Relaxed structures from a DFT study of interstitial H in amorphous In-Ga-Zn oxide (In:Ga:Zn = 1:1:2)

They can include metastable forms and reference structures, such as a clean host or a free molecule. Learned potentials proposed many of the starting structures, and made any amorphous part.

A periodic cell (Ga18HIn18O90Zn36, charge -1), relaxed in r2SCAN:
163
Lattice="12.8336 0 0 0 12.8336 0 0 0 12.8336" pbc="T T T"
H 2.12 4.531 0.027
Zn 4.79 7.848 0.016
O 7.765 9.403 0.036
O 2.924 7.157 0.083
O 2.32 12.502 0.055
O 11.332 5.477 0.162
O 1.165 4.621 0.278
O 8.065 5.95 0.258
Zn 5.448 0.141 0.466
O 7.436 12.759 0.621
O 12.192 12.746 0.795
Zn 8.082 7.706 1.016
Ga 8.203 1.639 1.127
O 4.115 1.79 1.134
O 10.081 7.889 1.239
Zn 3.195 10.978 1.192
O 1.615 10.027 1.341
O 9.988 1.36 1.358
O 0.605 7.231 1.355
O 9.828 10.722 1.397
Zn 7.804 10.876 1.365
Ga 2.473 0.925 1.457
O 1.212 2.211 1.537
Ga 2.203 6.339 1.61
O 4.899 11.523 1.619
O 5.795 4.398 1.711
O 5.298 7.743 1.856
In 11.56 6.527 1.966
Zn 4.091 3.485 2.18
In 10.778 12.434 2.239
O 2.65 4.819 2.64
Zn 10.325 9.256 2.601
O 7.749 2.087 2.832
Zn 0.797 3.614 2.757
In 6.294 6.086 2.805
O 7.875 7.364 2.906
Zn 1.019 8.812 2.854
O 2.632 12.776 3.019
O 2.578 7.515 3.126
O 7.064 10.574 3.122
O 12.219 5 3.216
O 11.951 8.477 3.25
Ga 4.316 8.157 3.336
Ga 5.336 11.141 3.368
Zn 6.445 3.188 3.577
Zn 1.131 11.856 3.679
O 9.252 12.437 3.679
O 12.164 12.425 3.809
O 4.622 2.776 4.027
O 4.185 9.835 4.008
Zn 3.791 0.884 4.299
O 9.41 9.441 4.34
Ga 8.399 10.97 4.32
O 7.056 4.908 4.442
O 4.873 6.671 4.373
O 1.085 10.098 4.444
In 8.979 1.513 4.468
In 2.951 5.749 4.564
Ga 8.451 7.865 4.555
O 5.294 12.47 4.619
O 0.8 3.338 4.716
O 9.776 6.574 4.892
Zn 11.943 9.536 4.859
Ga 12.61 4.84 5.033
Ga 8.814 5.032 5.194
O 9.334 3.339 5.329
O 1.091 6.168 5.34
Zn 2.752 9.947 5.43
Ga 11.736 12.628 5.594
O 7.252 1.497 5.724
O 7.087 7.874 5.757
O 10.355 0.899 5.985
O 3.113 1.452 5.996
O 7.726 11.347 5.994
Ga 6.471 12.737 6.029
Zn 1.316 2.177 6.146
O 11.154 10.921 6.088
In 4.473 2.923 6.266
O 3.819 4.962 6.268
In 6.124 5.932 6.295
O 0.454 0.376 6.416
O 2.762 8.198 6.415
O 12.159 8.243 6.355
O 11.662 5.009 6.591
Zn 10.775 6.789 6.592
Ga 1.018 7.507 6.588
O 2.918 11.46 6.656
Zn 7.921 2.963 6.85
O 8.178 5.411 6.899
Zn 7.056 9.33 7.028
O 6.16 3.782 7.088
Zn 9.42 11.331 7.173
O 5.166 9.687 7.393
Zn 11.898 9.84 7.541
Ga 1.462 12.187 7.585
Ga 4.117 8.194 7.737
Ga 4.349 11.299 7.744
O 5.653 12.597 7.663
Zn 10.406 1.582 7.793
O 1.44 3.406 7.764
O 8.78 9.627 7.765
Zn 2.925 4.689 7.98
O 5.325 6.852 8.017
Zn 12.543 4.162 8.112
O 0.703 10.642 8.138
O 0.76 6.972 8.31
O 9.043 2.911 8.439
O 10.094 6.835 8.446
O 3.999 2.959 8.472
O 10.119 12.529 8.49
O 11.819 2.368 8.847
In 8.982 5.069 8.796
O 1.72 0.413 9.128
Zn 2.325 2.318 9.172
In 5.822 3.523 9.226
O 3.21 8.46 9.332
O 11.484 9.229 9.322
In 9.257 8.755 9.524
Ga 2.011 7.108 9.64
O 3.998 11.573 9.554
O 6.838 1.726 9.651
O 2.995 5.581 9.667
In 11.812 7.145 9.671
O 7.13 5.063 9.785
In 5.79 12.807 9.829
Zn 12.818 1.053 9.894
O 12.32 5.084 9.942
Zn 6.187 6.798 9.86
Zn 0.237 10.307 9.975
O 7.222 8.442 10.067
Ga 10.501 12.065 10.187
Zn 11.347 3.493 10.465
In 8.562 2.391 10.577
Zn 3.558 9.943 10.563
O 12.293 12.109 10.645
O 9.61 4.271 10.74
O 6.918 11.367 10.748
Zn 2.837 0.046 10.889
O 0.743 7.252 11
O 9.582 10.663 10.983
O 2.326 2.096 11.148
O 10.126 7.597 11.113
O 9.653 0.645 11.215
O 1.74 10.207 11.244
O 5.216 3.671 11.289
Ga 6.656 9.635 11.347
O 4.715 0.508 11.549
O 12.266 2.187 11.531
In 3.702 5.246 11.622
O 5.463 6.418 11.677
Zn 8.318 12.117 11.793
Zn 0.012 5.538 11.857
O 4.897 9.502 11.869
Zn 4.084 2.323 12.021
Zn 9.699 5.824 12.093
O 12.253 9.632 12.409
Zn 1.001 2.663 12.5
O 7.765 2.733 12.544
In 6.665 4.615 12.513
In 10.242 9.297 12.485
In 1.226 8.533 12.606
In 0.467 11.422 12.631
Zn 11.101 1.218 12.651

A periodic cell (Ga18HIn18O90Zn36, charge -1), relaxed in HSE06:
163
Lattice="12.8336 0 0 0 12.8336 0 0 0 12.8336" pbc="T T T"
Zn 4.787 7.83 0.003
O 7.778 9.401 0.038
H 2.073 4.573 0.065
O 2.907 7.234 0.103
O 2.307 12.512 0.062
O 11.314 5.489 0.164
O 8.052 5.947 0.224
O 1.116 4.603 0.284
Zn 5.451 0.136 0.477
O 7.444 12.758 0.622
O 12.176 12.72 0.794
Zn 8.103 7.687 1.009
Ga 8.214 1.636 1.132
O 4.111 1.802 1.13
O 10.095 7.895 1.236
Zn 3.169 11.008 1.207
O 1.593 10.045 1.335
O 9.994 1.352 1.353
O 0.604 7.238 1.351
O 9.837 10.723 1.406
Zn 7.815 10.869 1.371
Ga 2.473 0.941 1.456
O 1.205 2.211 1.52
Ga 2.222 6.387 1.614
O 4.88 11.536 1.639
O 5.814 4.414 1.737
In 11.572 6.532 1.949
O 5.281 7.738 1.858
Zn 4.085 3.51 2.165
In 10.771 12.437 2.241
O 2.654 4.859 2.633
Zn 10.322 9.251 2.608
Zn 0.773 3.626 2.725
O 7.757 2.077 2.835
In 6.277 6.112 2.824
O 7.868 7.363 2.901
Zn 1.013 8.84 2.85
O 2.624 12.806 3.022
O 2.572 7.542 3.136
O 7.061 10.592 3.123
O 12.204 5.019 3.212
Ga 4.311 8.171 3.335
O 11.954 8.493 3.252
Ga 5.337 11.149 3.377
Zn 6.46 3.221 3.532
Zn 1.124 11.894 3.702
O 9.255 12.439 3.688
O 12.144 12.417 3.808
O 4.641 2.791 4.011
O 4.195 9.84 4.015
Zn 3.821 0.902 4.286
O 9.389 9.439 4.332
Ga 8.396 10.974 4.321
O 7.049 4.933 4.443
O 4.861 6.688 4.372
O 1.099 10.123 4.445
In 8.968 1.502 4.48
Ga 8.445 7.861 4.55
In 2.954 5.767 4.556
O 5.303 12.469 4.633
O 0.78 3.33 4.686
O 9.761 6.575 4.901
Zn 11.978 9.537 4.87
Ga 12.619 4.838 5.019
Ga 8.806 5.034 5.185
O 9.308 3.34 5.3
O 1.104 6.158 5.342
Zn 2.756 9.949 5.441
Ga 11.726 12.626 5.592
O 7.276 1.463 5.753
O 7.091 7.858 5.758
O 10.369 0.917 5.979
O 3.13 1.481 5.975
O 7.727 11.334 5.995
Ga 6.474 12.721 6.049
Zn 1.321 2.178 6.119
O 11.155 10.918 6.096
In 4.469 2.955 6.24
O 3.809 4.971 6.253
In 6.141 5.93 6.312
O 0.469 0.356 6.38
O 2.753 8.201 6.431
O 12.176 8.233 6.359
O 11.679 5.005 6.576
Zn 10.781 6.774 6.593
Ga 1.024 7.485 6.599
O 2.92 11.454 6.682
Zn 7.917 2.971 6.837
O 8.184 5.392 6.895
Zn 7.048 9.312 7.034
O 6.152 3.784 7.072
Zn 9.417 11.306 7.183
O 5.157 9.68 7.414
Zn 11.916 9.828 7.542
Ga 1.454 12.187 7.581
Ga 4.11 8.189 7.747
O 5.663 12.572 7.683
Zn 10.39 1.572 7.803
O 1.446 3.401 7.751
O 8.765 9.614 7.791
Ga 4.348 11.292 7.766
Zn 2.929 4.686 7.98
O 5.327 6.857 8.009
Zn 12.552 4.155 8.109
O 0.69 10.659 8.156
O 0.767 6.959 8.319
O 9.025 2.904 8.442
O 4.015 2.971 8.455
O 10.096 6.807 8.455
O 10.111 12.516 8.494
O 11.816 2.366 8.84
In 8.979 5.05 8.789
O 1.712 0.416 9.112
Zn 2.351 2.3 9.141
In 5.831 3.509 9.216
O 3.2 8.445 9.337
O 11.482 9.208 9.315
In 9.265 8.734 9.528
O 4.002 11.573 9.571
O 6.832 1.715 9.661
O 7.125 5.055 9.736
O 3.005 5.574 9.674
Ga 2.012 7.087 9.656
In 11.814 7.138 9.668
In 5.799 12.792 9.841
Zn 12.817 1.054 9.896
O 12.309 5.088 9.945
Zn 6.187 6.785 9.873
Zn 0.221 10.312 9.989
O 7.242 8.422 10.083
Ga 10.493 12.069 10.191
Zn 11.349 3.487 10.454
In 8.541 2.393 10.586
Zn 3.559 9.927 10.568
O 9.601 4.249 10.727
O 6.929 11.36 10.746
O 12.28 12.114 10.65
Zn 2.845 0.046 10.892
O 0.736 7.258 11
O 9.593 10.666 10.996
O 2.343 2.075 11.127
O 10.135 7.605 11.112
O 9.643 0.656 11.206
O 5.256 3.651 11.278
Ga 6.677 9.627 11.346
O 1.739 10.215 11.255
O 12.27 2.188 11.529
O 4.73 0.495 11.554
In 3.697 5.193 11.639
O 5.449 6.383 11.681
O 4.921 9.48 11.849
Zn 8.323 12.116 11.794
Zn 0.001 5.552 11.867
Zn 4.1 2.316 12.009
Zn 9.691 5.812 12.077
O 12.252 9.64 12.387
Zn 1.024 2.674 12.473
In 6.649 4.606 12.537
In 10.251 9.298 12.486
Zn 11.115 1.208 12.649
O 7.772 2.738 12.558
In 1.213 8.544 12.603
In 0.467 11.42 12.64

A periodic cell (Ga18HIn18O90Zn36, charge -1), relaxed in r2SCAN:
163
Lattice="12.8336 0 0 0 12.8336 0 0 0 12.8336" pbc="T T T"
O 7.766 9.388 0.04
O 3.023 7.165 0.065
Zn 4.857 7.918 0.052
O 11.444 5.397 0.211
O 8.086 5.948 0.201
Zn 11.648 1.659 0.369
Zn 5.472 0.161 0.565
O 7.474 12.774 0.65
H 12.019 4.022 0.954
Zn 8.068 7.682 1.031
O 4.251 1.736 1.13
Ga 8.242 1.678 1.103
O 12.435 12.801 1.053
O 12.57 3.24 1.248
O 0.632 7.093 1.233
O 10.08 7.88 1.249
Ga 2.352 1.142 1.284
O 10.03 1.351 1.34
Zn 3.156 11.159 1.262
Ga 2.204 6.14 1.442
O 1.675 10.01 1.361
O 9.825 10.71 1.392
Zn 7.782 10.871 1.365
O 5.506 4.615 1.453
O 4.948 11.463 1.63
O 5.396 7.777 1.868
In 11.582 6.606 2.012
Zn 4.165 3.404 2.209
In 10.77 12.404 2.207
O 2.536 4.688 2.632
Zn 10.338 9.262 2.608
O 2.573 0 2.836
O 7.838 2.196 2.815
In 6.28 5.981 2.782
Zn 1.116 8.793 2.849
Zn 0.615 3.681 2.869
O 7.911 7.213 2.907
O 2.591 7.418 3.026
O 7.086 10.55 3.144
O 12.017 8.516 3.192
Ga 4.312 8.109 3.292
O 12.085 5.163 3.377
Ga 5.346 11.083 3.376
Zn 1.077 11.886 3.507
O 9.246 12.452 3.654
O 12.122 12.404 3.837
O 4.632 2.744 4.042
Zn 6.526 2.918 3.963
O 4.19 9.776 4.013
Zn 3.712 0.855 4.208
O 4.85 6.603 4.328
O 9.39 9.421 4.319
Ga 8.422 10.982 4.327
In 9.09 1.547 4.428
O 1.113 10.143 4.386
O 7.029 4.84 4.461
In 2.903 5.721 4.494
Ga 8.409 7.855 4.536
O 5.247 12.456 4.596
O 0.648 3.341 4.759
Zn 12.011 9.565 4.833
O 9.732 6.6 4.98
Ga 12.541 4.899 5.145
Ga 8.786 5.048 5.232
O 9.334 3.358 5.365
O 1.102 6.149 5.401
Zn 2.751 9.989 5.411
O 7.211 1.567 5.567
Ga 11.726 12.606 5.622
O 7.036 7.857 5.733
O 3.027 1.455 5.903
O 10.354 0.906 6.001
O 7.748 11.417 5.987
Ga 6.462 12.777 5.963
O 11.139 10.894 6.08
Zn 1.233 2.163 6.159
O 3.757 4.967 6.244
In 4.368 2.917 6.277
In 6.062 5.902 6.266
O 12.159 8.255 6.324
O 2.75 8.239 6.415
O 0.408 0.377 6.48
Ga 1.018 7.532 6.594
O 11.621 5.047 6.71
Zn 10.746 6.839 6.653
O 2.91 11.476 6.669
Zn 7.887 2.972 6.85
O 8.11 5.375 6.943
Zn 7.06 9.279 7.044
O 6.098 3.744 7.078
Zn 9.409 11.318 7.194
O 5.185 9.708 7.381
Zn 11.882 9.831 7.544
Ga 1.449 12.184 7.617
O 5.667 12.657 7.618
Ga 4.12 8.225 7.718
Ga 4.375 11.334 7.714
Zn 10.412 1.561 7.835
O 1.38 3.405 7.762
O 8.785 9.595 7.75
Zn 2.834 4.723 7.954
O 5.306 6.853 8.004
O 0.688 10.63 8.143
Zn 12.489 4.137 8.206
O 0.728 7.006 8.313
O 8.998 2.882 8.438
O 3.929 3.006 8.441
O 10.064 6.82 8.505
O 10.185 12.488 8.48
In 8.965 5.037 8.825
O 11.782 2.355 8.934
O 1.707 0.411 9.154
Zn 2.277 2.337 9.178
In 5.721 3.565 9.239
O 3.234 8.49 9.32
O 11.492 9.188 9.324
In 9.291 8.761 9.541
O 4.026 11.593 9.522
Ga 1.986 7.196 9.616
O 6.735 1.808 9.718
O 2.903 5.615 9.653
In 11.81 7.103 9.73
Zn 6.178 6.812 9.839
In 5.82 12.802 9.82
O 7.094 5.019 9.863
Zn 0.002 1.059 9.999
O 12.352 5.072 10.034
Zn 0.216 10.307 9.98
O 7.263 8.412 10.061
Ga 10.48 12.113 10.227
In 8.541 2.39 10.581
Zn 11.4 3.46 10.608
Zn 3.559 9.988 10.565
O 6.98 11.344 10.671
O 12.28 12.097 10.7
O 9.643 4.253 10.753
Zn 2.878 0.074 10.888
O 0.77 7.294 11.019
O 9.603 10.643 10.981
O 9.546 0.643 11.138
O 2.474 2.134 11.099
O 10.169 7.577 11.162
O 1.727 10.173 11.227
O 4.975 3.818 11.326
Ga 6.694 9.635 11.318
O 4.795 0.43 11.575
O 12.494 2.225 11.584
In 3.582 5.414 11.595
O 5.414 6.466 11.64
O 4.936 9.501 11.809
Zn 8.296 12.141 11.797
Zn 0.197 5.532 11.937
Zn 4.213 2.233 12.026
Zn 9.774 5.795 12.133
In 6.624 4.685 12.408
O 7.703 2.769 12.535
In 10.256 9.302 12.494
O 12.266 9.668 12.516
Zn 1.311 2.829 12.613
In 1.262 8.566 12.635
In 0.466 11.475 12.62
O 1.879 4.779 12.686
O 2.342 12.492 12.804

A periodic cell (Ga18HIn18O90Zn36, charge -1), relaxed in HSE06:
163
Lattice="12.8336 0 0 0 12.8336 0 0 0 12.8336" pbc="T T T"
Zn 4.851 7.909 0.045
O 7.769 9.387 0.044
O 3.016 7.164 0.051
O 11.442 5.41 0.213
O 8.082 5.942 0.172
Zn 11.682 1.656 0.395
Zn 5.47 0.16 0.57
O 7.475 12.773 0.652
H 11.999 4.035 0.953
Zn 8.088 7.663 1.022
O 4.252 1.742 1.128
Ga 8.25 1.674 1.106
O 12.431 12.776 1.06
O 12.548 3.259 1.249
O 0.635 7.093 1.212
O 10.093 7.881 1.244
Ga 2.35 1.152 1.284
O 10.032 1.328 1.316
O 1.677 10.001 1.343
Zn 3.139 11.18 1.265
Ga 2.208 6.151 1.433
O 9.834 10.708 1.398
Zn 7.789 10.867 1.371
O 5.538 4.614 1.489
O 4.931 11.476 1.647
O 5.377 7.769 1.87
In 11.598 6.615 2
Zn 4.175 3.406 2.213
In 10.762 12.404 2.205
O 2.546 4.71 2.629
Zn 10.333 9.253 2.612
O 2.562 0.024 2.843
O 7.858 2.183 2.821
In 6.266 6.003 2.804
Zn 1.117 8.813 2.842
Zn 0.614 3.693 2.858
O 7.899 7.217 2.904
O 2.584 7.426 3.02
O 7.081 10.568 3.147
O 12.022 8.525 3.185
Ga 4.3 8.116 3.287
O 12.097 5.192 3.373
Ga 5.343 11.088 3.383
Zn 1.062 11.915 3.516
O 9.252 12.452 3.659
O 12.101 12.405 3.836
O 4.656 2.747 4.041
Zn 6.551 2.932 3.961
O 4.193 9.777 4.014
Zn 3.731 0.864 4.211
O 4.838 6.618 4.328
O 9.369 9.418 4.31
Ga 8.42 10.986 4.326
In 9.082 1.531 4.447
O 1.124 10.161 4.379
O 7.022 4.86 4.469
In 2.907 5.737 4.485
Ga 8.403 7.85 4.533
O 5.249 12.448 4.611
O 0.628 3.334 4.744
Zn 12.039 9.563 4.836
O 9.717 6.597 4.988
Ga 12.553 4.9 5.134
Ga 8.78 5.047 5.23
O 9.309 3.356 5.343
O 1.118 6.14 5.403
Zn 2.753 9.994 5.418
O 7.214 1.555 5.576
Ga 11.718 12.604 5.622
O 7.042 7.838 5.738
O 3.041 1.483 5.898
O 10.364 0.918 6.001
O 7.758 11.425 5.982
Ga 6.464 12.771 5.975
Zn 1.235 2.164 6.144
O 11.142 10.891 6.081
O 3.752 4.974 6.229
In 4.368 2.944 6.264
In 6.075 5.9 6.283
O 12.171 8.248 6.321
O 2.741 8.244 6.426
O 0.419 0.363 6.454
Ga 1.02 7.518 6.597
O 11.636 5.046 6.696
Zn 10.748 6.825 6.656
O 2.911 11.473 6.691
Zn 7.883 2.979 6.845
O 8.115 5.357 6.946
O 6.09 3.748 7.072
Zn 7.052 9.248 7.061
Zn 9.405 11.299 7.198
O 5.178 9.705 7.393
Zn 11.896 9.82 7.541
Ga 1.442 12.186 7.615
O 5.679 12.64 7.632
Ga 4.115 8.224 7.72
Ga 4.377 11.332 7.728
O 1.385 3.405 7.755
O 8.77 9.587 7.774
Zn 10.398 1.549 7.851
Zn 2.834 4.723 7.95
O 5.311 6.862 7.997
Zn 12.496 4.135 8.204
O 0.677 10.644 8.155
O 0.724 7.005 8.315
O 8.979 2.875 8.445
O 3.942 3.029 8.432
O 10.062 6.797 8.515
O 10.185 12.473 8.482
In 8.957 5.023 8.826
O 11.781 2.355 8.93
O 1.696 0.415 9.145
Zn 2.301 2.321 9.152
In 5.726 3.557 9.238
O 3.225 8.483 9.316
O 11.486 9.172 9.317
In 9.297 8.75 9.547
O 4.031 11.596 9.531
Ga 1.976 7.197 9.616
O 6.72 1.804 9.735
O 2.902 5.627 9.653
In 11.803 7.099 9.729
O 7.087 5.013 9.831
In 5.823 12.792 9.83
Zn 6.189 6.806 9.851
Zn 12.831 1.059 10.007
O 12.344 5.081 10.036
Zn 0.203 10.312 9.987
O 7.278 8.405 10.073
Ga 10.471 12.11 10.229
In 8.523 2.392 10.587
Zn 11.404 3.457 10.596
Zn 3.56 9.979 10.563
O 9.635 4.234 10.742
O 6.979 11.341 10.675
O 12.266 12.098 10.71
Zn 2.88 0.084 10.893
O 0.761 7.304 11.012
O 9.608 10.638 10.991
O 9.522 0.644 11.109
O 2.486 2.131 11.08
O 10.175 7.586 11.161
O 1.724 10.169 11.23
O 4.983 3.823 11.336
Ga 6.705 9.632 11.321
O 4.802 0.428 11.575
O 12.494 2.228 11.587
In 3.583 5.411 11.581
O 5.41 6.445 11.647
O 4.948 9.485 11.795
Zn 8.295 12.142 11.798
Zn 0.199 5.547 11.941
Zn 4.214 2.23 12.021
Zn 9.776 5.783 12.122
In 6.612 4.674 12.444
O 7.704 2.77 12.544
In 10.266 9.303 12.496
O 12.268 9.672 12.508
Zn 1.316 2.837 12.596
In 1.257 8.569 12.626
In 0.464 11.471 12.621
O 1.89 4.786 12.672
O 2.327 12.493 12.804
